Relaxed point defects in Mo15Se19 (P63/m)

Each is one defect in a periodic cell, named by the atoms that it adds and removes. Nearby atoms may have rearranged, and its site needn't be the most stable one. Unless it was free, the lattice is the bulk crystal's, which may come from another functional.

One Mo vacancy (Mo29Se38), relaxed in r2SCAN:
67
Lattice="4.807 8.326 0 4.807 -8.326 0 0 0 -19.7732" pbc="T T T"
Se 4.895 -2.777 -19.095
Se 5.991 5.623 -18.866
Se 1.705 2.432 -18.779
Mo 1.435 -0.135 -18.657
Se 6.667 0.327 -18.742
Mo 4.147 -6.803 -18.564
Mo 8.712 -1.277 -18.552
Mo 5.467 -4.189 -17.169
Mo 5.709 -1.552 -17.17
Se 3.06 -4.984 -17.052
Se 3.423 -0.458 -17.022
Se 7.807 -3.078 -16.897
Se 9.48 0.064 -16.599
Se 6.075 -5.46 -14.857
Mo 3.888 -4.085 -14.884
Mo 4.033 -1.475 -14.884
Mo 6.3 -2.875 -14.839
Se 6.384 -0.311 -14.85
Se 1.786 -2.638 -14.556
Se 0.023 -0.005 -13.07
Se 3.101 -5.23 -12.767
Se 7.815 -3.069 -12.771
Se 3.582 -0.07 -12.802
Mo 5.46 -4.167 -12.568
Mo 5.708 -1.548 -12.567
Mo 3.29 -2.635 -12.492
Mo 4.192 -6.944 -11.056
Mo 8.758 -1.257 -11.057
Mo 1.557 -0.162 -11.069
Se 6.664 0.249 -10.854
Se 1.742 2.425 -10.873
Se 6.101 5.613 -10.799
Se 4.884 -2.788 -10.522
Se 4.837 2.776 -9.24
Se 3.564 -5.621 -8.951
Se 3 -0.253 -8.953
Se 7.936 -2.449 -8.944
Mo 8.113 0.146 -8.74
Mo 0.908 1.25 -8.746
Mo 5.467 6.931 -8.705
Mo 3.948 1.53 -7.223
Mo 6.35 2.629 -7.217
Mo 4.194 4.169 -7.228
Se 6.082 0.048 -7.018
Se 1.845 3.06 -7.046
Se 6.574 5.22 -7.02
Se 0.022 0.013 -6.72
Se 3.165 0.309 -4.936
Mo 5.514 1.412 -4.928
Se 7.794 2.592 -4.918
Mo 3.286 2.878 -4.946
Mo 5.664 4.075 -4.934
Se 3.504 5.463 -4.947
Se 4.806 -8.294 -3.156
Se 1.82 3.097 -2.86
Se 6.059 0.072 -2.809
Se 6.541 5.233 -2.845
Mo 3.914 1.552 -2.646
Mo 6.327 2.634 -2.623
Mo 4.167 4.185 -2.636
Mo 0.888 1.294 -1.2
Mo 5.42 6.915 -1.157
Mo 8.101 0.151 -1.099
Se 2.928 -0.249 -0.976
Se 3.55 -5.587 -0.943
Se 7.861 -2.428 -0.938
Se 4.801 2.792 -0.619

One Se vacancy (Mo30Se37), relaxed in r2SCAN:
67
Lattice="4.807 8.326 0 4.807 -8.326 0 0 0 -19.7732" pbc="T T T"
Se 4.807 -2.775 -19.129
Mo 4.19 -6.881 -18.686
Mo 8.672 -1.257 -18.686
Mo 1.56 -0.188 -18.686
Se 6.679 0.321 -18.719
Se 1.746 2.381 -18.719
Se 5.996 5.624 -18.719
Mo 5.459 -4.148 -17.108
Mo 3.293 -2.654 -17.108
Mo 5.67 -1.525 -17.108
Se 3.089 -5.252 -16.962
Se 7.811 -3.025 -16.962
Se 3.521 -0.05 -16.962
Se 6.141 -5.447 -14.821
Mo 3.968 -4.064 -14.827
Mo 6.343 -2.857 -14.827
Se 1.826 -2.594 -14.821
Mo 4.11 -1.405 -14.827
Se 6.454 -0.284 -14.821
Se 0 0 -13.077
Se 3.068 -5.221 -12.742
Se 7.795 -3.059 -12.742
Se 3.558 -0.046 -12.742
Mo 5.447 -4.165 -12.545
Mo 3.283 -2.635 -12.545
Mo 5.69 -1.526 -12.545
Mo 4.172 -6.933 -11.059
Mo 8.725 -1.246 -11.059
Mo 1.524 -0.147 -11.059
Se 6.641 0.256 -10.831
Se 1.708 2.447 -10.831
Se 6.072 5.624 -10.831
Se 4.807 -2.775 -10.527
Se 4.807 2.775 -9.238
Se 3.538 -5.627 -8.945
Se 7.911 -2.449 -8.945
Se 2.972 -0.25 -8.945
Mo 8.089 0.144 -8.719
Mo 0.887 1.249 -8.719
Mo 5.445 6.933 -8.719
Mo 3.913 1.534 -7.223
Mo 6.329 2.622 -7.223
Mo 4.179 4.17 -7.223
Se 6.046 0.042 -7.027
Se 1.82 3.069 -7.027
Se 6.555 5.215 -7.027
Se 0 0 -6.709
Se 3.128 0.314 -4.931
Mo 5.488 1.392 -4.928
Se 7.778 2.552 -4.931
Mo 3.268 2.877 -4.928
Mo 5.664 4.057 -4.928
Se 3.515 5.46 -4.931
Se 0 0 -3.144
Se 6.019 0.03 -2.817
Se 1.824 3.099 -2.817
Se 6.579 5.197 -2.817
Mo 3.901 1.556 -2.651
Mo 6.316 2.601 -2.651
Mo 4.204 4.169 -2.651
Mo 8.087 0.156 -1.135
Mo 0.899 1.245 -1.135
Mo 5.436 6.926 -1.135
Se 3.587 -5.598 -0.972
Se 7.862 -2.42 -0.972
Se 2.972 -0.307 -0.972
Se 4.807 2.775 -0.625
